Relaxed surfaces of ZrCrSbO6 (P-31c)

Miller indices refer to the conventional cell with roughly a = 5.1 Å, c = 9.2 Å. A slab's termination, or an adsorbate's site, needn't be the most stable one. Unless it was free, the lattice is the bulk crystal's, which may come from another functional.

A (10-12) slab (8 Cr, 48 O, 8 Sb and 8 Zr atoms), relaxed in r2SCAN+U:
72
Lattice="5.0878 0 0 0 12.7029 0 0 0 27.0091" pbc="T T F"
O 4.13 0.343 7.503
O 1.566 6.682 7.518
O 0.954 4.007 7.935
O 3.488 10.331 7.925
Cr 0.127 5.685 8.226
Sb 2.695 12.068 8.274
O 1.691 1.123 8.37
O 4.263 7.531 8.407
O 0.938 11.334 8.691
Zr 2.38 3.132 8.812
O 3.441 4.988 8.836
Zr 4.99 9.417 8.876
Sb 2.567 6.785 9.131
Cr 0.034 0.445 9.153
O 4.334 2.199 9.57
O 1.762 8.584 9.582
O 0.893 5.955 9.979
O 3.472 12.3 10.048
O 1.658 3.245 10.699
O 4.208 9.598 10.703
O 0.855 0.64 11.029
O 3.353 6.987 10.978
Sb 5.066 2.395 11.37
Cr 2.522 8.756 11.381
O 4.205 4.176 11.653
O 1.642 10.528 11.662
Zr 5.062 6.096 11.854
Zr 2.531 12.462 11.927
O 3.411 1.673 12.174
O 0.855 8.026 12.156
Cr 2.54 3.44 12.452
Sb 0.002 9.779 12.502
O 1.737 5.243 12.73
O 4.299 11.576 12.767
O 0.857 2.635 13.139
O 3.412 8.986 13.176
O 4.22 6.297 13.833
O 1.687 12.648 13.87
O 3.333 3.707 14.242
O 0.806 10.04 14.28
Sb 2.542 5.505 14.507
Cr 0.004 11.843 14.557
O 4.221 0.908 14.836
O 1.689 7.257 14.853
Zr 0.012 2.822 15.082
Zr 2.569 9.187 15.156
O 0.902 4.756 15.347
O 3.427 11.108 15.356
Sb 2.566 0.186 15.639
Cr 0.022 6.527 15.628
O 1.689 1.941 15.98
O 4.279 8.296 16.031
O 3.423 5.685 16.306
O 0.886 12.038 16.311
O 4.159 2.983 16.961
O 1.651 9.328 17.03
O 3.297 0.381 17.439
O 0.782 6.7 17.427
Cr 2.509 2.135 17.856
Sb 5.065 8.499 17.878
Zr 2.642 5.867 18.133
O 4.19 10.295 18.173
Zr 0.164 12.151 18.197
O 1.606 3.949 18.318
O 0.853 1.457 18.639
O 3.369 7.752 18.603
Sb 4.937 3.215 18.735
Cr 2.417 9.598 18.783
O 4.144 4.952 19.084
O 1.59 11.276 19.074
O 3.501 2.237 19.506
O 0.978 8.601 19.491

A (10-13) slab (20 Cr, 120 O, 20 Sb and 20 Zr atoms), relaxed in r2SCAN+U:
180
Lattice="10.1756 0 0 -2.5439 16.0759 0 0 0 28.835" pbc="T T F"
O 1.545 15.729 7.305
O 6.623 15.527 7.473
O 4.191 14.669 7.939
O -0.782 14.759 7.887
Cr 2.62 0.347 8.265
Cr 7.744 0.284 8.346
O 8.549 1.977 8.437
O 3.475 2.079 8.403
O 1.581 5.576 8.755
O 6.667 5.578 8.757
Sb 2.434 15.057 8.808
Sb -2.358 14.998 8.857
O 2.201 13.149 8.973
O 6.982 13.11 8.984
O 0.862 0.839 9.147
O 5.94 0.771 9.12
Zr 5.021 13.404 9.239
Zr 4.937 2.591 9.428
O 4.219 4.67 9.447
O 9.299 4.66 9.429
Zr -0.162 2.596 9.455
Sb 0.131 6.364 9.696
Sb 5.223 6.374 9.705
O 0.901 8.141 9.704
O 6.007 8.146 9.724
O 5.885 15.38 9.92
O 0.873 15.665 9.935
O -1.007 11.634 10.017
O 4.192 11.693 9.997
Cr 7.654 5.149 10.348
O 3.463 7.016 10.278
O 8.553 7.009 10.271
O 1.769 3.355 10.4
O 6.883 3.355 10.404
Cr 2.565 5.142 10.35
O 1.693 10.735 10.738
Cr 2.543 12.562 10.74
O 3.582 14.32 10.666
O -1.688 14.381 10.692
Zr 2.396 8.789 10.835
Zr 7.526 8.81 10.842
O 6.727 10.733 10.791
Cr 7.689 12.517 10.754
O 9.264 2.037 11.267
O 4.203 2.074 11.264
O 0.913 5.793 11.394
O 6.001 5.79 11.401
O 5.848 13.136 11.472
Sb -0.028 11.318 11.611
O 0.853 13.135 11.618
O -0.797 9.457 11.722
O 4.275 9.47 11.713
Sb 5.059 11.287 11.741
Zr -0.018 15.059 11.713
Zr 5.056 15.189 11.901
O 1.669 0.943 12.002
O 6.754 0.974 12
Sb 2.524 2.741 12.086
Sb 7.617 2.787 12.11
O 3.389 4.544 12.145
O 8.496 4.562 12.14
O 1.649 8.266 12.607
O 6.751 8.26 12.605
O -1.695 11.987 12.557
O 3.401 11.965 12.559
O 1.782 15.745 12.795
O 6.852 15.751 12.814
Cr 0.008 1.51 12.923
Cr 5.077 1.514 12.928
O 0.868 3.288 13.034
O 5.954 3.3 13.045
Zr 0.002 5.209 13.202
Zr 5.06 5.209 13.188
O -0.895 7.151 13.357
O 4.166 7.155 13.365
Cr -0.027 8.943 13.443
Cr 5.059 8.92 13.442
O 5.894 10.744 13.44
O 0.783 10.764 13.372
O -0.856 14.5 13.678
O 4.224 14.512 13.698
O 3.405 2.149 13.776
O 8.495 2.151 13.773
O 1.753 5.907 14.209
O 6.832 5.908 14.213
Sb 2.516 7.722 14.328
Sb 7.646 7.702 14.321
O 8.488 9.492 14.346
O 3.412 9.489 14.366
Zr 2.491 11.426 14.417
Zr 7.685 11.441 14.418
O 1.688 13.375 14.489
O 6.764 13.377 14.469
Sb 7.659 15.145 14.507
Sb 2.53 15.164 14.514
O 0.791 0.884 14.626
O 5.887 0.883 14.622
O 4.225 4.64 15.062
O 9.315 4.642 15.059
O 5.951 8.355 15.137
O 0.856 8.366 15.157
O 4.282 12.123 15.395
Cr 0.027 13.924 15.392
Cr 5.117 13.947 15.393
O -0.783 12.102 15.463
O 0.895 15.716 15.478
O 6.01 15.712 15.47
Zr 2.542 1.582 15.633
Zr 7.659 1.582 15.647
O 1.676 3.503 15.801
O 6.765 3.49 15.79
Cr 2.536 5.281 15.912
Cr 7.643 5.276 15.907
O 3.324 7.116 16.021
O 8.393 7.122 16.04
O -1.649 14.6 16.228
O 3.425 14.606 16.23
O 1.695 10.88 16.278
O 6.774 10.902 16.276
O 4.223 2.229 16.695
O 9.331 2.247 16.69
Sb 0.02 4.05 16.749
Sb 5.103 4.004 16.725
O 0.875 5.848 16.833
O 5.966 5.817 16.835
Zr 5.12 7.678 16.934
Zr 0.018 7.808 17.122
Sb 5.117 11.58 17.094
O 0.797 13.41 17.113
O 5.9 13.397 17.122
O -0.853 9.732 17.217
Sb 0.028 11.549 17.224
O 1.631 0.997 17.441
O 6.718 1.001 17.434
O 4.328 9.731 17.363
O 8.517 4.717 17.571
O 3.455 4.754 17.568
O 3.449 12.134 18.044
Zr 2.649 14.057 17.993
Zr 7.779 14.078 18
O 1.688 8.485 18.143
Cr 7.633 10.305 18.095
Cr 2.487 10.35 18.081
O -1.693 12.132 18.097
O 6.593 8.547 18.169
O 0.775 3.436 18.435
O 5.837 3.436 18.431
Cr -0.021 1.649 18.485
Cr 5.066 1.641 18.487
O 1.623 15.858 18.564
O 6.713 15.851 18.557
O 1.007 11.233 18.818
O 5.983 11.174 18.838
O -0.873 7.202 18.9
O 4.291 7.486 18.915
Sb 2.413 0.427 19.139
Sb 7.497 0.417 19.13
O -0.901 14.726 19.131
O 4.169 14.721 19.111
O 3.421 2.131 19.406
O 8.501 2.121 19.388
Zr 2.706 4.195 19.38
Zr 7.783 4.2 19.407
Zr 5.155 9.463 19.596
O 1.682 5.952 19.688
O 6.779 6.02 19.715
O 7.974 9.718 19.862
O 3.193 9.757 19.851
Sb 7.741 7.81 20.027
Sb 2.358 7.869 19.978
O 0.963 1.215 20.08
O 6.053 1.213 20.078
O 9.245 4.712 20.432
O 4.171 4.814 20.398
Cr 4.976 6.507 20.489
Cr -0.076 6.444 20.57
O 0.782 8.108 20.948
O 5.985 8.198 20.896
O 3.553 7.339 21.362
O 8.631 7.138 21.53

A (2-1-14) slab (12 Cr, 72 O, 12 Sb and 12 Zr atoms), relaxed in r2SCAN+U:
108
Lattice="8.8123 0 0 0 13.6839 0 0 0 26.1691" pbc="T T F"
O 0.01 6.247 7.554
O 8.802 13.089 7.554
O 1.471 1.623 8.53
O 7.44 1.608 8.511
O 1.372 8.45 8.511
O 7.341 8.465 8.53
Cr 1.41 6.571 8.817
Cr 7.402 13.414 8.816
Zr 8.747 2.927 8.916
Sb 7.472 6.567 8.86
Zr 0.065 9.768 8.916
Sb 1.34 13.409 8.86
O 1.535 4.553 9.031
O 7.253 4.574 9.043
O 1.559 11.415 9.042
O 7.277 11.395 9.031
O 4.442 4.218 9.206
O 4.37 11.06 9.206
O 3.002 6.564 10.045
O 5.834 6.558 9.96
O 2.978 13.4 9.96
O 5.81 13.405 10.046
O 0.067 6.599 10.239
O 8.745 13.441 10.239
Sb 2.962 4.537 10.358
Cr 5.839 4.564 10.403
Cr 2.973 11.406 10.402
Sb 5.85 11.379 10.358
Zr 4.415 1.105 10.7
Zr 4.397 7.948 10.7
O 2.899 2.56 10.841
O 5.899 2.591 10.832
O 2.913 9.433 10.831
O 5.913 9.402 10.842
O 8.797 2.563 10.933
O 0.015 9.405 10.933
O 1.57 4.644 11.835
O 4.383 4.725 11.82
O 7.242 11.486 11.835
O 4.429 11.567 11.82
O 7.322 4.661 11.879
O 1.49 11.503 11.879
Cr 1.502 2.686 12.193
Sb 7.296 2.717 12.213
Cr 7.31 9.528 12.193
Sb 1.516 9.559 12.214
Zr 0.057 6.037 12.312
Zr 8.755 12.879 12.312
O 1.512 0.71 12.543
O 7.3 7.552 12.543
O 4.407 0.637 12.626
O 7.292 0.763 12.567
O 4.406 7.479 12.626
O 1.52 7.605 12.567
O 0 2.863 13.543
O -0.001 9.705 13.543
O 2.886 2.738 13.602
O 5.918 2.791 13.626
O 2.894 9.633 13.626
O 5.926 9.58 13.602
Zr 4.349 4.305 13.857
Zr 4.463 11.147 13.857
Sb 2.89 0.783 13.955
Cr 5.909 0.814 13.976
Sb 5.922 7.625 13.956
Cr 2.904 7.656 13.976
O 0.023 5.618 14.349
O 2.836 5.698 14.334
O 5.896 5.682 14.29
O 2.916 12.524 14.29
O 5.977 12.54 14.334
O 8.789 12.46 14.35
O 4.391 0.938 15.236
O 4.422 7.78 15.236
O 1.493 0.909 15.338
O 7.305 0.941 15.327
O 1.507 7.783 15.328
O 7.32 7.751 15.338
Zr 0.009 2.395 15.469
Zr 8.804 9.237 15.469
Sb 1.445 5.806 15.811
Cr 7.379 5.778 15.767
Cr 1.433 12.62 15.767
Sb 7.368 12.648 15.811
O 4.339 3.744 15.93
O 4.474 10.586 15.93
O 1.404 3.779 16.124
O 7.409 10.621 16.124
O 7.385 3.784 16.209
O 1.428 10.626 16.209
O 8.777 6.125 16.963
O 0.036 12.967 16.963
O 2.871 5.79 17.139
O 5.965 5.769 17.126
O 2.847 12.611 17.127
O 5.942 12.632 17.138
Zr 4.341 0.574 17.253
Sb 5.746 3.776 17.309
Zr 4.472 7.416 17.253
Sb 3.066 10.618 17.309
Cr 2.996 3.771 17.352
Cr 5.816 10.613 17.353
O 5.877 1.878 17.639
O 2.935 8.72 17.639
O 3.034 1.893 17.658
O 5.779 8.735 17.658
O 4.396 4.096 18.615
O 4.416 10.937 18.615

A (11-20) slab (12 Cr, 72 O, 12 Sb and 12 Zr atoms), relaxed in r2SCAN+U:
108
Lattice="8.8123 0 0 0 9.1491 0 0 0 29.4706" pbc="T T F"
O 8.81 1.488 7.379
O 0.002 6.062 7.379
O 2.884 1.078 7.551
O 5.929 1.11 7.618
O 2.883 5.684 7.618
O 5.928 5.653 7.551
Cr 7.319 2.186 8.347
Cr 1.493 6.761 8.347
Sb 1.482 2.106 8.389
Sb 7.33 6.681 8.389
Zr 4.475 0.201 8.462
Zr 4.337 4.776 8.462
O 0.032 3.366 9.139
O 8.78 7.941 9.139
O 2.873 3.27 9.175
O 5.899 3.314 9.214
O 5.939 7.844 9.175
O 2.914 7.889 9.214
O 7.307 1.232 10.035
O 1.505 5.806 10.035
O 1.493 1.163 10.1
O 7.319 5.738 10.1
O 4.417 1.209 10.199
O 4.395 5.783 10.199
Cr 2.929 2.281 10.928
Sb 5.893 2.353 10.91
Zr 0.047 4.518 10.891
Sb 2.919 6.927 10.911
Cr 5.884 6.855 10.928
Zr 8.766 9.092 10.891
O 4.394 3.38 11.704
O 4.418 7.955 11.704
O 1.525 3.344 11.807
O 7.323 3.376 11.798
O 7.287 7.919 11.807
O 1.489 7.951 11.798
O 2.908 1.214 12.601
O 5.925 1.24 12.564
O 2.887 5.814 12.564
O 5.904 5.789 12.602
O 8.805 1.206 12.665
O 0.007 5.781 12.665
Zr 4.44 0.012 13.464
Sb 1.462 2.251 13.473
Cr 7.347 2.29 13.462
Zr 4.372 4.586 13.464
Sb 7.35 6.826 13.473
Cr 1.465 6.865 13.462
O 0.012 3.351 14.27
O 2.879 3.354 14.333
O 5.907 3.377 14.321
O 5.934 7.928 14.333
O 8.8 7.925 14.27
O 2.905 7.952 14.321
O 1.501 1.198 15.149
O 7.285 1.221 15.138
O 1.527 5.795 15.138
O 7.311 5.772 15.149
O 4.418 1.224 15.201
O 4.394 5.798 15.201
Cr 2.941 2.284 16.009
Sb 5.868 2.324 15.998
Zr 0.034 4.563 16.006
Sb 2.944 6.898 15.998
Cr 5.871 6.859 16.009
Zr 8.778 9.137 16.006
O 4.399 3.369 16.806
O 4.414 7.943 16.806
O 1.519 3.335 16.907
O 7.314 3.36 16.869
O 1.498 7.935 16.869
O 7.293 7.909 16.907
O 2.917 1.198 17.673
O 5.931 1.23 17.663
O 2.881 5.805 17.663
O 5.895 5.773 17.673
O 8.8 1.194 17.766
O 0.012 5.769 17.766
Cr 7.335 2.294 18.543
Cr 1.478 6.868 18.543
Zr 4.453 0.057 18.58
Sb 1.487 2.222 18.56
Zr 4.36 4.631 18.58
Sb 7.325 6.796 18.56
O 0.011 3.366 19.272
O 8.801 7.941 19.272
O 2.901 3.343 19.436
O 5.899 3.412 19.371
O 5.911 7.918 19.436
O 2.913 7.986 19.371
O 4.438 1.208 20.331
O 1.492 1.26 20.256
O 7.279 1.305 20.296
O 4.374 5.783 20.331
O 7.32 5.835 20.257
O 1.533 5.88 20.296
Zr 0.069 4.373 21.008
Zr 8.743 8.948 21.008
Cr 2.913 2.388 21.123
Sb 5.889 2.469 21.082
Sb 2.924 7.043 21.082
Cr 5.899 6.963 21.123
O 1.523 3.465 21.853
O 7.29 3.496 21.92
O 7.289 8.04 21.853
O 1.522 8.071 21.92
O 4.404 3.087 22.091
O 4.409 7.661 22.092
